Relaxed structures from a DFT study of interstitial H near the interface of HfO2/SiO2 on Si(001)

They can include metastable forms and reference structures, such as a clean host or a free molecule. Learned potentials proposed many of the starting structures, and made any amorphous part.

A periodic cell (H5Hf33O130Si122, charge -1), relaxed in HSE06:
290
Lattice="10.8885 0 0 0 10.8885 0 1.0762 -0.3654 37.9438" pbc="T T T"
O 2.862 2.72 0.143
O 8.325 8.108 0.197
Si 4.037 3.844 0.295
Si 9.468 9.261 0.269
Si 1.604 1.723 0.429
Si 2.012 7.05 0.38
Si 4.108 9.384 0.426
Si 7.207 6.972 0.503
Si 7.513 1.792 0.585
Si 9.18 3.566 0.622
Si 0.249 8.143 1.544
Si 2.833 0.046 1.621
Si 8.489 0.01 1.718
Si 5.676 2.776 1.661
Si 3.032 5.458 1.718
Si 5.638 8.192 1.746
Si 8.312 5.382 1.798
Si 0.108 2.757 1.856
Si 4.274 1.375 2.979
Si 9.791 6.79 2.992
Si 1.532 9.527 2.999
Si 7.039 9.568 3.048
Si 1.565 4.156 3.069
Si 4.348 6.797 3.128
Si 9.789 1.288 3.193
Si 6.929 4.102 3.158
Si 5.633 0.025 4.379
Si 2.932 2.737 4.372
Si 8.353 2.704 4.431
Si 0.217 5.487 4.435
Si 2.916 8.186 4.38
Si 8.412 8.16 4.361
Si 5.65 5.463 4.533
Si 0.261 10.831 4.492
Si 1.611 1.369 5.781
Si 6.982 1.363 5.772
Si 4.253 4.078 5.796
Si 9.735 4.089 5.766
Si 1.569 6.845 5.774
Si 7.07 6.832 5.794
Si 4.289 9.541 5.754
Si 9.737 9.492 5.789
Si 8.361 -0.006 7.097
Si 0.215 2.724 7.116
Si 5.639 2.728 7.131
Si 2.912 5.472 7.121
Si 5.673 8.191 7.115
Si 2.956 0.016 7.151
Si 8.398 5.446 7.159
Si 0.208 8.156 7.158
Si 4.316 1.378 8.518
Si 9.712 1.359 8.453
Si 1.558 4.116 8.472
Si 6.998 4.08 8.492
Si 4.305 6.814 8.46
Si 9.747 6.808 8.534
Si 1.572 9.531 8.489
Si 7.027 9.547 8.49
Si 11.041 -0.023 9.808
Si 8.351 2.699 9.837
Si 2.95 2.788 9.817
Si 5.647 5.459 9.839
Si 2.97 8.18 9.826
Si 5.695 0.02 9.862
Si 11.106 5.438 9.873
Si 8.365 8.184 9.867
Si 1.548 1.381 11.042
Si 4.316 4.114 11.244
Si 9.675 4.087 11.176
Si 1.615 6.823 11.178
Si 6.997 6.809 11.206
Si 4.356 9.529 11.192
Si 7.041 1.34 11.28
Si 9.727 9.518 11.259
Si 2.937 0.079 12.366
Si 11.058 2.666 12.407
Si 11.091 8.095 12.543
Si 5.68 2.74 12.608
Si 2.963 5.514 12.589
Si 8.402 5.525 12.558
Si 5.688 8.173 12.626
Si 8.344 -0.063 12.701
Si 1.445 4.12 13.7
Si 1.62 9.588 13.689
Si 9.774 1.349 13.911
Si 4.211 1.382 13.852
Si 7.016 4.16 13.943
Si 4.249 6.928 14.041
Si 9.553 7.038 13.956
Si 6.953 9.504 14.155
Si 2.558 2.575 15.009
Si 10.802 5.34 14.966
Si 0.547 0.188 15.123
Si 8.707 3.027 15.133
Si 5.018 10.484 15.145
Si 3.255 8.81 15.165
Si 5.853 5.745 15.288
O 1.561 1.397 15.551
O 9.792 4.164 15.612
O 7.083 6.686 15.792
H 0.755 5.878 16.068
Si 7.553 8.216 16.101
O 3.024 3.34 16.374
H 5.284 0.038 16.545
O 8.152 2.258 16.475
O 11.21 10.281 16.55
O 5.12 5.32 16.69
O 2.49 8.677 16.652
O 8.891 8.143 17.055
H 6.54 8.763 17.058
Si 1.291 9.38 17.498
Si 2.575 3.397 17.915
Si 7.874 2.724 17.987
O 6.46 3.507 17.992
O 10.047 5.949 18.025
O 1.064 4.004 18.073
Si 5.303 4.624 18.116
Si 9.809 7.535 18.224
O 11.241 8.278 18.226
O 2.652 1.916 18.535
O 9.224 3.5 18.482
O 3.811 4.205 18.622
Si 10.502 4.517 18.628
O 1.973 10.268 18.678
O 7.552 1.468 18.936
O 5.92 5.576 19.287
Si 2.061 0.774 19.483
O 9.065 7.751 19.689
O 11.447 1.276 19.877
O 6.693 10.082 19.988
Si 7.557 0.556 20.247
O 10.711 4.727 20.215
O 9.137 0.247 20.515
O 2.931 0.623 20.838
Si 6.369 5.193 20.793
Si 10.414 1.038 21.063
O 7.814 4.556 21.101
Si 9.206 7.991 21.273
Hf 6.005 8.792 21.28
O 5.267 4.172 21.442
O 6.361 6.659 21.511
O 7.058 1.243 21.618
O 3.241 5.785 21.681
O 10.326 8.976 21.71
Hf 9.712 4.471 21.815
O 10.045 2.419 21.912
O 4.162 8.247 21.91
O 9.334 6.577 22.119
O 7.837 8.541 22.065
O 2.833 3.177 22.17
Si 3.876 4.39 22.194
O 1.561 7.739 22.162
O 11.112 0.31 22.336
Si 3.016 7.212 22.385
O 5.448 10.25 22.572
Hf 3.115 1.065 22.741
O 11.268 4.813 23.159
Hf 0.718 9.267 23.16
Hf 7.564 6.627 23.331
O 2.622 9.99 23.285
Hf 6.577 0.862 23.503
O 4.873 1.929 23.562
O 1.597 1.847 23.746
O 6.458 5.004 23.843
Hf 10.445 1.568 23.95
O 3.836 4.611 23.853
O 8.409 1.988 24.008
O 8.845 4.868 23.968
O 3.342 7.223 24.058
O 5.875 7.602 24.071
Hf 4.456 9.206 24.127
Hf 1.841 3.853 24.187
Hf 10.415 6.053 24.723
O 11.461 7.85 24.678
O 10.649 10.636 24.741
O 8.713 7.445 24.791
O 6.225 10.168 24.892
Hf 7.497 3.612 25.026
Hf 5.035 5.921 25.005
O 3.718 0.336 25.102
O 11.001 3.074 25.272
O 6.564 1.689 25.517
O 1.365 5.502 25.46
Hf 4.526 2.191 25.702
O 2.712 3.027 25.907
O 5.58 4.013 25.954
Hf 2.154 7.329 26.02
O 3.708 8.782 26.032
O 6.692 6.279 26.346
O 3.746 6.031 26.52
O 8.615 9.777 26.522
O 9.785 6.011 26.608
Hf 6.836 -0.229 26.746
Hf 8.3 7.587 26.785
Hf 10.533 10.441 26.796
O 1.463 0.783 26.874
O 7.982 3.761 26.923
O 1.284 9.134 26.886
Hf 3.028 10.479 26.924
O 9.932 1.465 27.057
Hf 0.94 2.721 27.168
O 4.693 0.925 27.364
O 6.503 8.848 27.568
Hf 6.508 4.927 27.908
O 9.975 7.943 28.027
O 1.941 6.912 28.077
O 7.26 1.153 28.181
O 10.386 3.924 28.208
O 2.237 3.798 28.332
Hf 8.873 2.508 28.389
O 4.904 3.705 28.499
Hf 3.38 5.479 28.506
O 8.027 6.18 28.555
Hf 9.959 5.869 28.747
O 5.216 6.418 28.855
O 2.778 9.722 28.891
O 10.623 10.337 28.876
Hf 0.832 8.519 28.985
Hf 5.593 1.89 29.207
O 0.92 1.878 29.372
O 7.297 3.471 29.419
Hf 5.767 8.354 29.396
O 5.406 10.505 29.665
O 3.726 1.52 29.908
O 11.065 6.942 30.116
Hf 2.355 2.982 30.212
O 9.266 1.875 30.276
O 2.891 5.116 30.388
O 7.376 8.228 30.381
Hf 3.61 10.382 30.539
Hf 10.891 0.492 30.591
O 9.544 4.648 30.768
O 4.422 8.499 30.909
O 0.899 9.364 30.891
O 5.854 2.497 31.253
Hf 7.927 3.246 31.408
O 1.941 0.85 31.614
O 1.066 3.69 31.677
Si 7.717 8.413 31.947
Si 10.585 4.498 31.982
O 3.513 3.394 32.069
O 7.074 4.926 32.096
Hf 11.164 7.868 32.149
O 9.175 7.849 32.195
O 9.882 0.103 32.285
O 2.404 7.219 32.264
O 7.472 9.956 32.332
Si 4.829 2.599 32.521
Hf 2.519 5.193 32.471
O 7.819 1.71 32.638
O 11.246 5.816 32.621
O 3.208 9.844 32.709
O 6.515 7.593 32.764
Si 8.415 0.253 32.938
O 4.245 1.119 32.878
Si 2.737 0.476 33.004
O 4.738 5.96 32.957
Hf 4.061 7.959 32.97
O 9.781 3.595 33.096
Si 6.386 5.945 33.107
O 5.43 3.302 33.859
O 11.182 8.715 33.938
O 1.918 0.782 34.321
O 2.447 5.219 34.427
O 7.193 5.844 34.517
O 8.266 0.072 34.557
Si 9.991 3.436 34.757
O 3.422 7.63 34.822
O 11.515 2.881 35.096
O 9.264 7.456 35.249
O 3.487 2.521 35.336
O 8.797 2.503 35.266
O 9.631 4.907 35.305
Si 5.111 2.784 35.39
Si 10.754 8.138 35.374
O 6.205 1.565 35.522
Si 1.957 1.945 35.463
Si 8.485 6.059 35.493
Si 2.451 6.467 35.451
Si 7.816 1.242 35.576
O 11.832 6.99 35.727
O 5.436 3.787 36.629
O 10.804 9.215 36.613
O 1.873 1.249 36.917
O 2.873 5.902 36.91
O 7.858 6.002 36.983
O 8.155 0.789 37.073
H 10.724 3.61 37.227
H 5.83 9.589 37.157
O 4.101 7.889 37.89

A periodic cell (H9Hf66O260Si244, charge +1), relaxed in HSE06:
579
Lattice="10.8885 10.8885 0 -10.8885 10.8885 0 1.0762 -0.3654 37.9438" pbc="T T T"
O -2.566 8.11 0.217
O -8.032 13.611 0.162
O 2.855 13.612 0.161
O -2.566 18.998 0.217
Si -1.423 9.262 0.26
Si -6.855 14.734 0.286
Si 4.033 14.735 0.285
Si -1.423 20.15 0.261
Si 1.596 1.724 0.418
Si 2.008 7.049 0.367
Si -6.782 9.386 0.422
Si 4.107 9.387 0.422
Si 1.596 12.613 0.416
Si 2.007 17.937 0.368
Si -3.684 6.969 0.494
Si -3.685 17.857 0.494
Si -1.71 3.57 0.615
Si -3.38 12.681 0.574
Si 7.508 12.681 0.574
Si -1.71 14.459 0.615
Si 0.246 8.143 1.54
Si 0.246 19.031 1.541
Si -8.059 10.939 1.617
Si 2.829 10.94 1.616
Si 3.027 5.457 1.712
Si -5.254 8.19 1.741
Si 5.635 8.19 1.742
Si -2.405 10.9 1.71
Si 8.483 10.9 1.71
Si -5.215 13.664 1.658
Si 5.672 13.665 1.655
Si 3.027 16.346 1.712
Si -2.578 5.381 1.798
Si -2.578 16.27 1.798
Si 0.101 2.758 1.852
Si 0.102 13.647 1.851
Si -1.101 6.79 2.988
Si -9.361 9.53 2.99
Si 1.527 9.53 2.989
Si -3.855 9.568 3.039
Si 7.033 9.569 3.039
Si -6.617 12.263 2.972
Si 4.271 12.264 2.971
Si -1.101 17.679 2.988
Si 1.559 4.156 3.06
Si -6.548 6.798 3.118
Si 4.34 6.798 3.118
Si 1.56 15.044 3.059
Si -1.106 1.289 3.185
Si -3.967 4.104 3.15
Si -1.105 12.177 3.185
Si -3.965 14.993 3.152
Si -2.544 2.704 4.424
Si 0.211 5.485 4.43
Si -7.979 8.187 4.374
Si -2.484 8.16 4.359
Si 2.91 8.188 4.374
Si -5.26 10.911 4.374
Si 5.629 10.913 4.373
Si -7.963 13.624 4.367
Si -2.541 13.593 4.426
Si 2.928 13.625 4.366
Si 0.213 16.374 4.43
Si -2.484 19.05 4.358
Si -5.248 5.465 4.525
Si -10.633 10.831 4.484
Si 0.256 10.832 4.485
Si -5.248 16.353 4.526
Si -6.606 9.539 5.747
Si 4.282 9.542 5.746
Si -1.163 4.089 5.756
Si 4.247 4.079 5.788
Si -3.834 6.832 5.789
Si 1.565 6.844 5.766
Si 7.055 6.834 5.789
Si -1.154 9.493 5.781
Si -3.909 12.248 5.766
Si 6.979 12.249 5.766
Si -9.287 12.257 5.773
Si 1.605 12.257 5.772
Si -1.157 14.977 5.758
Si 4.25 14.967 5.789
Si 1.566 17.73 5.767
Si -1.154 20.382 5.782
Si 0.202 2.722 7.11
Si -2.5 5.446 7.149
Si 2.905 5.47 7.119
Si -5.231 8.186 7.121
Si 5.659 8.191 7.119
Si -7.942 10.901 7.143
Si -2.529 10.88 7.096
Si 2.95 10.905 7.145
Si 8.361 10.883 7.097
Si -5.257 13.614 7.121
Si 0.213 13.614 7.114
Si 5.637 13.617 7.123
Si -2.498 16.335 7.146
Si 2.909 16.359 7.12
Si 0.203 8.156 7.151
Si 0.205 19.044 7.15
Si -1.178 1.357 8.46
Si -3.891 4.08 8.482
Si 1.542 4.116 8.46
Si -6.596 6.806 8.476
Si -1.15 6.806 8.52
Si 4.289 6.813 8.468
Si -9.322 9.526 8.483
Si -3.865 9.542 8.482
Si 1.568 9.528 8.48
Si 7.024 9.545 8.483
Si -1.172 12.244 8.452
Si -6.582 12.265 8.503
Si 4.315 12.266 8.504
Si -3.895 14.97 8.473
Si 1.561 14.999 8.471
Si -1.148 17.692 8.519
Si 2.922 2.776 9.798
Si -5.24 5.445 9.845
Si 5.642 5.446 9.834
Si -7.94 8.178 9.84
Si 2.948 8.181 9.84
Si -5.207 10.902 9.845
Si 0.166 10.868 9.811
Si 5.697 10.915 9.85
Si 11.049 10.861 9.812
Si -2.546 13.591 9.822
Si 8.344 13.594 9.839
Si 2.959 13.675 9.817
Si 0.2 5.439 9.867
Si -2.529 8.173 9.862
Si 8.366 8.178 9.858
Si 0.213 16.331 9.865
Si 1.574 12.26 11.046
Si 1.549 1.375 11.055
Si -1.21 4.083 11.18
Si 4.268 4.12 11.212
Si -3.903 6.813 11.207
Si 1.572 6.825 11.192
Si 6.977 6.821 11.194
Si -6.539 9.528 11.183
Si -1.187 9.537 11.244
Si 4.358 9.536 11.171
Si -3.868 12.243 11.249
Si -1.2 14.957 11.16
Si 1.584 17.707 11.202
Si 9.701 9.532 11.253
Si 7.025 12.246 11.273
Si 4.32 14.992 11.255
Si 0.165 2.65 12.415
Si -7.937 10.962 12.378
Si 2.98 10.976 12.384
Si 0.2 13.556 12.399
Si -2.517 16.366 12.529
Si -2.555 5.46 12.56
Si 2.942 5.519 12.584
Si -5.211 8.178 12.619
Si 0.21 8.17 12.563
Si 5.682 8.191 12.615
Si -5.296 13.583 12.567
Si 5.68 13.621 12.646
Si 2.976 16.413 12.585
Si 0.218 19.055 12.565
Si -2.596 10.829 12.672
Si 8.33 10.85 12.683
Si 1.518 4.042 13.688
Si -9.229 9.601 13.734
Si 1.69 9.588 13.71
Si 1.554 14.933 13.687
Si -1.032 12.125 13.832
Si -4.1 15.168 13.813
Si -1.162 6.812 13.915
Si -6.639 12.191 13.912
Si 4.284 12.203 13.916
Si 9.782 12.21 13.913
Si -1.157 17.7 13.934
Si -6.635 6.924 14.042
Si 4.212 6.962 14.012
Si 7.012 15.011 14.016
Si -3.894 9.467 14.15
Si 7.006 9.481 14.138
H -3.279 14.222 14.772
Si 2.607 2.524 15.05
Si 0.081 16.073 15.048
Si 0.041 5.179 15.054
Si 0.609 11.037 15.14
Si 2.63 13.407 15.058
Si 0.554 0.185 15.152
Si -2.165 2.964 15.177
Si -7.616 8.778 15.208
Si 3.282 8.8 15.215
Si -5.798 10.403 15.216
Si 5.107 10.41 15.223
Si -5.036 5.765 15.307
Si 5.781 5.844 15.307
Si -1.86 13.622 15.34
Si -2.641 7.836 15.461
Si 8.234 7.845 15.46
O 1.552 1.399 15.581
O -1.05 4.082 15.646
O 1.546 12.295 15.575
O 7.056 6.752 15.739
O -1.007 14.943 15.661
O -3.827 6.765 15.755
H 0.833 5.8 16.137
H 0.849 16.687 16.148
O 3.046 3.328 16.386
O 3.034 14.223 16.397
O 0.334 10.244 16.542
O 8.181 13.079 16.508
H -5.518 10.848 16.611
H 5.388 10.836 16.623
O -2.54 12.952 16.626
O 0.321 21.144 16.553
O 5.096 5.42 16.709
O 2.505 8.665 16.679
O 5.118 16.293 16.712
O 2.495 19.552 16.674
O -1.966 8.09 16.94
O -1.986 18.976 16.942
Si 1.298 9.367 17.535
Si 1.293 20.263 17.529
O -4.344 14.451 17.715
Si 2.603 3.373 17.943
O 6.5 14.458 17.878
O -0.83 5.922 17.984
Si 7.877 13.617 18.005
Si 2.595 14.279 17.954
O -0.833 16.822 17.983
O 1.098 4.003 18.085
Si -2.992 13.623 18.052
O 1.08 14.894 18.087
Si -5.533 15.502 18.081
Si 5.328 15.542 18.119
Si -1.089 7.507 18.19
O 0.346 8.254 18.208
Si -1.096 18.408 18.192
O 0.338 19.149 18.202
O -1.641 3.482 18.474
O -8.224 12.777 18.544
O -1.647 14.407 18.514
O 3.885 4.15 18.601
Si -0.368 4.505 18.647
O 2.665 12.793 18.551
O 3.843 15.091 18.618
O -8.918 10.264 18.692
O 1.968 10.275 18.687
Si -0.361 15.424 18.674
O 7.457 12.414 18.97
O -3.495 12.493 19.053
O 6.007 5.491 19.266
O -4.943 5.579 19.291
Si -8.821 11.654 19.525
Si 2.07 11.662 19.525
O -1.865 7.755 19.616
O -1.868 18.651 19.619
O 0.567 1.276 19.891
O 0.57 12.174 19.893
O -4.23 10.113 19.982
O 6.663 10.092 19.973
O -0.169 4.747 20.216
O -0.154 15.67 20.236
Si 7.532 11.449 20.253
Si -3.362 11.462 20.284
O -1.761 11.188 20.4
O 9.127 11.162 20.432
Si -4.508 5.208 20.81
Si -4.497 16.07 20.812
O -7.95 11.496 20.866
O 2.939 11.496 20.864
Si -0.501 1.045 21.055
O -3.068 4.551 21.084
Si -0.502 11.94 21.053
O -3.061 15.417 21.106
Si -1.689 8 21.216
Si -1.692 18.89 21.22
Hf -4.896 8.824 21.31
Hf 5.992 8.816 21.303
O -5.616 15.064 21.44
O 5.274 15.074 21.441
O -4.513 6.683 21.501
O 6.376 6.669 21.473
O -0.526 8.961 21.591
O 7.076 12.105 21.644
O -0.53 19.847 21.605
O 3.247 5.778 21.667
O -3.786 12.094 21.69
O 3.244 16.67 21.673
Hf -1.178 4.479 21.83
Hf -1.171 15.371 21.847
O -0.858 2.429 21.892
O -6.739 8.249 21.869
O 4.146 8.246 21.86
O -0.856 13.323 21.893
O -3.033 8.579 22.029
O 7.85 8.572 22.033
O -1.574 6.591 22.064
O 1.554 7.723 22.147
O -1.579 17.478 22.061
O 2.853 3.166 22.178
Si 3.883 4.391 22.202
O 2.854 14.057 22.177
Si 3.884 15.282 22.202
O 1.556 18.616 22.152
O 0.144 0.292 22.336
O 0.129 11.18 22.335
Si 3.015 7.21 22.367
Si 3.016 18.102 22.372
O -5.482 10.282 22.594
O 5.404 10.281 22.579
Hf -7.747 11.945 22.787
Hf 3.141 11.947 22.784
O 0.386 4.821 23.15
Hf 0.694 9.251 23.124
Hf 0.695 20.142 23.131
O 0.392 15.716 23.159
Hf -3.312 6.656 23.327
O -8.297 9.979 23.285
O 2.587 9.98 23.276
Hf -3.313 17.546 23.322
Hf 6.578 11.753 23.534
Hf -4.311 11.746 23.567
O -5.995 12.847 23.591
O 4.894 12.848 23.58
O 1.582 1.836 23.72
O 1.579 12.725 23.715
O -4.419 5.033 23.827
O -4.419 15.923 23.825
O 3.835 4.627 23.852
O -2.036 4.884 23.942
O 3.836 15.515 23.855
O -2.033 15.772 23.943
Hf -0.454 1.56 23.954
O 3.348 7.237 24.039
O -5.01 7.632 24.041
O 5.876 7.631 24.028
Hf -0.455 12.447 23.958
O -2.482 12.894 24.023
O 8.404 12.892 24.004
O 3.349 18.126 24.044
Hf -6.452 9.214 24.14
Hf 4.436 9.218 24.13
Hf 1.84 3.847 24.18
Hf 1.843 14.735 24.186
Hf -0.467 6.05 24.732
O 0.57 7.846 24.656
O -0.25 10.628 24.737
O 10.638 10.63 24.736
Hf -0.466 16.94 24.739
O 0.57 18.734 24.663
O -2.164 7.458 24.784
O -2.167 18.342 24.783
O -4.675 10.165 24.917
O 6.215 10.171 24.897
Hf 5.04 5.941 24.99
Hf -3.393 14.519 25.021
Hf 7.496 14.516 25.017
Hf 5.041 16.828 24.994
O -7.179 11.237 25.072
O 3.708 11.238 25.062
O 0.114 3.081 25.26
O 0.117 13.969 25.263
O 1.373 5.503 25.455
O -4.315 12.583 25.549
O 6.575 12.582 25.533
O 1.373 16.39 25.464
Hf -6.355 13.098 25.723
Hf 4.538 13.094 25.715
O 2.71 3.024 25.895
O 2.713 13.909 25.895
O -5.308 14.917 25.928
O 5.582 14.914 25.929
Hf 2.152 7.333 26.011
O -7.183 8.791 26.035
O 3.705 8.792 26.025
Hf 2.153 18.221 26.017
O -4.193 6.284 26.331
O 6.692 6.288 26.329
O 3.751 6.045 26.507
O -2.284 9.784 26.528
O 8.606 9.781 26.522
O 3.753 16.932 26.51
O -1.104 6.011 26.607
O -1.108 16.9 26.611
Hf -2.59 7.595 26.787
Hf 8.297 7.597 26.787
Hf -0.365 10.445 26.793
Hf 10.524 10.444 26.793
Hf -4.068 10.654 26.779
Hf 6.823 10.658 26.76
O 1.454 0.789 26.86
O -2.906 3.768 26.912
O 1.277 9.135 26.873
Hf -7.874 10.486 26.92
Hf 3.015 10.486 26.913
O 1.455 11.677 26.859
O -2.907 14.661 26.915
O 1.277 20.024 26.876
O -0.962 1.472 27.045
O -0.961 12.361 27.049
Hf 0.932 2.726 27.165
Hf 0.933 13.614 27.167
O 4.69 11.795 27.347
O -6.201 11.799 27.356
O -4.379 8.828 27.573
O 6.505 8.837 27.566
Hf -4.38 4.931 27.9
Hf -4.382 15.824 27.9
O -0.917 7.946 28.023
O -0.918 18.835 28.024
O 1.937 6.914 28.065
O 1.941 17.804 28.07
O -0.506 3.927 28.205
O -3.629 12.041 28.197
O 7.258 12.04 28.186
O -0.506 14.818 28.207
O 2.239 3.797 28.322
O 2.24 14.686 28.323
Hf -2.019 13.403 28.386
Hf 8.869 13.4 28.384
Hf 3.372 5.483 28.493
O -2.866 6.187 28.547
O -5.981 14.578 28.462
O 4.907 14.576 28.464
Hf 3.375 16.37 28.495
O -2.869 17.08 28.548
Hf -0.934 5.871 28.75
O 5.212 6.41 28.847
Hf -0.937 16.761 28.753
O -5.674 6.406 28.85
O -8.122 9.732 28.879
O 2.77 9.729 28.872
O -0.269 10.341 28.871
O 10.619 10.341 28.87
Hf 0.83 8.524 28.977
Hf 0.828 19.413 28.979
Hf -5.296 12.786 29.209
Hf 5.592 12.78 29.207
O 0.919 1.881 29.362
Hf -5.121 8.341 29.401
Hf 5.766 8.348 29.395
O 0.919 12.77 29.361
O -3.594 14.371 29.414
O 7.295 14.368 29.413
O -5.487 10.493 29.648
O 5.4 10.497 29.651
O -7.16 12.41 29.905
O 3.726 12.409 29.901
O 0.175 6.949 30.113
O 0.174 17.837 30.114
Hf 2.353 2.983 30.207
Hf 2.353 13.872 30.207
O -1.623 12.773 30.272
O 9.264 12.771 30.271
O 2.894 5.117 30.377
O -3.511 8.223 30.386
O 7.374 8.228 30.383
O 2.893 16.005 30.378
Hf -7.28 10.379 30.527
Hf 3.603 10.379 30.525
Hf 0.001 11.386 30.585
Hf 10.889 11.385 30.585
O -1.347 4.656 30.765
O -1.348 15.546 30.766
O -6.475 8.495 30.903
O 4.412 8.497 30.9
O 0.905 9.37 30.883
O 0.899 20.258 30.885
O -5.035 13.391 31.25
O 5.853 13.39 31.247
Hf -2.962 14.141 31.404
Hf 7.926 14.14 31.402
O 1.94 0.858 31.608
O 1.94 11.748 31.607
O 1.065 3.698 31.668
O 1.064 14.586 31.668
Si -3.172 8.418 31.95
Si 7.714 8.419 31.947
Si -0.303 4.505 31.977
Si -0.304 15.394 31.977
O 3.512 3.4 32.064
O -3.816 4.93 32.096
Hf 0.275 7.874 32.14
O 3.511 14.287 32.064
O -3.815 15.819 32.097
Hf 0.272 18.762 32.142
O -1.713 7.857 32.202
O -1.716 18.745 32.2
O 2.403 7.224 32.261
O -3.42 9.962 32.33
O 7.467 9.963 32.329
O -1.008 10.994 32.279
O 9.88 10.996 32.28
O 2.402 18.112 32.263
Hf 2.52 5.2 32.46
Si -6.062 13.493 32.516
Si 4.827 13.493 32.515
Hf 2.519 16.087 32.461
O 0.357 5.824 32.617
O -3.069 12.607 32.639
O 7.819 12.608 32.639
O 0.356 16.711 32.619
O -7.679 9.85 32.702
O 3.209 9.85 32.7
O -4.375 7.599 32.768
O 6.511 7.6 32.766
Si -2.474 11.146 32.931
Si 8.413 11.148 32.931
O -6.644 12.016 32.882
O 4.245 12.016 32.883
O 4.735 5.965 32.953
Hf -6.829 7.965 32.965
Hf 4.06 7.966 32.963
Si -8.152 11.371 32.996
Si 2.737 11.371 32.995
O 4.735 16.853 32.955
O -1.104 3.6 33.094
Si -4.506 5.95 33.104
Si 6.382 5.951 33.103
O -1.106 14.488 33.093
O 0.298 8.716 33.937
O -5.462 14.198 33.857
O 5.426 14.198 33.855
O 0.296 19.605 33.937
O 1.918 0.787 34.316
O 1.917 11.676 34.315
O 2.442 5.22 34.421
O 2.442 16.108 34.422
O -3.699 5.846 34.518
O -3.701 16.738 34.518
O -2.62 10.964 34.554
O 8.267 10.965 34.554
Si -0.897 3.441 34.75
Si -0.898 14.329 34.749
O 3.421 7.634 34.821
O 3.419 18.522 34.823
O 0.624 2.885 35.103
O 0.623 13.774 35.102
O 3.487 2.525 35.347
O -1.257 4.909 35.307
O -1.625 7.46 35.258
O -2.089 13.396 35.273
O 3.486 13.414 35.346
O 8.8 13.396 35.273
O -1.259 15.798 35.306
O -1.627 18.349 35.259
Si 2.449 6.47 35.439
Si -0.133 8.137 35.367
Si -5.779 13.675 35.381
Si 5.109 13.676 35.38
Si 2.447 17.358 35.44
Si -0.134 19.026 35.368
Si 1.956 1.949 35.454
Si -2.404 6.06 35.484
O -4.684 12.46 35.523
O 6.204 12.461 35.524
Si 1.955 12.838 35.453
Si -2.406 16.949 35.484
Si -3.073 12.135 35.566
Si 7.816 12.136 35.566
O 0.944 6.994 35.737
O 0.942 17.881 35.737
O -0.088 9.216 36.614
O -5.456 14.675 36.631
O 5.431 14.677 36.629
O -0.088 20.104 36.614
O 1.87 1.25 36.914
O 2.873 5.903 36.904
O 1.869 12.139 36.913
O 2.871 16.791 36.905
O -3.03 6 36.982
O -3.031 16.888 36.982
O -2.742 11.68 37.071
O 8.146 11.68 37.07
H -0.152 3.632 37.232
H -5.06 9.594 37.156
H 5.83 9.595 37.156
H -0.153 14.521 37.231
O -6.792 7.892 37.9
O 4.097 7.893 37.9
